Relaxed point defects in Ta4Ni2Pt3 (Imm2)

Each is one defect in a periodic cell, named by the atoms that it adds and removes. Nearby atoms may have rearranged, and its site needn't be the most stable one. Unless it was free, the lattice is the bulk crystal's, which may come from another functional.

One Ni vacancy (Ni15Pt24Ta32), relaxed in r2SCAN:
71
Lattice="-5.555 -7.872 0 5.555 -7.872 0 -4.1663 1.968 12.4855" pbc="T T T"
Ta 0 -15.738 0.002
Ta -2.784 -11.786 0.009
Ta 0.005 -11.785 0.011
Ta -2.784 -7.893 0.01
Ta 0.005 -7.892 0.008
Ta 2.777 -7.867 0.005
Ta -2.779 -3.941 0.004
Ta 0 -3.941 0.005
Ni -1.39 -13.756 1.265
Ni -4.22 -9.84 1.275
Ni 1.441 -9.84 1.276
Ni -4.168 -5.903 1.253
Ni -1.391 -5.924 1.265
Ni 1.388 -5.904 1.254
Ni -1.39 -1.967 1.251
Pt -2.777 -11.787 2.593
Pt 0.002 -11.787 2.595
Pt -5.557 -7.863 2.61
Pt -2.777 -7.893 2.594
Pt 0.001 -7.892 2.593
Pt 2.781 -7.863 2.611
Pt -2.774 -3.945 2.61
Pt -0.002 -3.945 2.612
Ta -1.388 -9.84 3.936
Ta -1.388 -13.765 3.972
Ta -4.163 -9.84 3.967
Ta 1.387 -9.84 3.968
Ta -4.165 -5.904 3.951
Ta -1.388 -5.916 3.972
Ta 1.389 -5.904 3.952
Ta -1.388 -1.969 3.957
Pt -2.779 -11.809 5.502
Pt 0.004 -11.809 5.503
Pt -5.555 -7.871 5.491
Pt -2.778 -7.87 5.502
Pt 0.004 -7.87 5.503
Pt 2.78 -7.871 5.499
Pt -2.774 -3.937 5.5
Pt 0 -3.938 5.501
Ta -4.167 -9.838 6.913
Ta -1.387 -9.84 6.885
Ta -6.944 -5.904 6.911
Ta -4.165 -5.905 6.901
Ta -1.387 -5.905 6.913
Ta 1.39 -5.904 6.903
Ta -4.164 -1.967 6.915
Ta -1.389 -1.966 6.901
Ni -2.777 -11.807 8.249
Ni -5.554 -7.872 8.227
Ni -2.778 -3.937 8.249
Ni -2.778 -7.873 8.255
Ni -0.001 -7.873 8.252
Ni -5.555 -3.937 8.251
Ni 0.001 -3.934 8.25
Ni -2.777 0 8.254
Ta -4.166 -9.84 9.57
Ta -1.389 -9.844 9.552
Ta -6.945 -5.904 9.567
Ta -4.167 -5.905 9.565
Ta -1.389 -5.9 9.567
Ta 1.387 -5.9 9.564
Ta -4.169 -1.973 9.569
Ta -1.39 -1.968 9.563
Pt -2.778 -11.806 11.024
Pt -5.557 -7.872 11.01
Pt -2.784 -7.873 11.033
Pt -0.002 -7.874 11.014
Pt -5.557 -3.947 11.026
Pt -2.779 -3.936 11.025
Pt -0.001 -3.924 11.026
Pt -2.774 0 11.032
